Relaxed surfaces of ScSe (Fm-3m)

Miller indices refer to the conventional cell with roughly a = 5.5 Å. A slab's termination, or an adsorbate's site, needn't be the most stable one. Unless it was free, the lattice is the bulk crystal's, which may come from another functional.

A (100) slab (6 Sc and 6 Se atoms), relaxed in r2SCAN:
12
Lattice="3.8609 0 0 0 3.8609 0 0 0 28.5505" pbc="T T F"
Se 1.93 1.93 7.123
Sc 0 0 7.641
Sc 1.93 1.93 9.887
Se 0 0 10.265
Se 1.93 1.93 12.813
Sc 0 0 13.024
Sc 1.93 1.93 15.526
Se 0 0 15.738
Se 1.93 1.93 18.286
Sc 0 0 18.664
Sc 1.93 1.93 20.909
Se 0 0 21.428
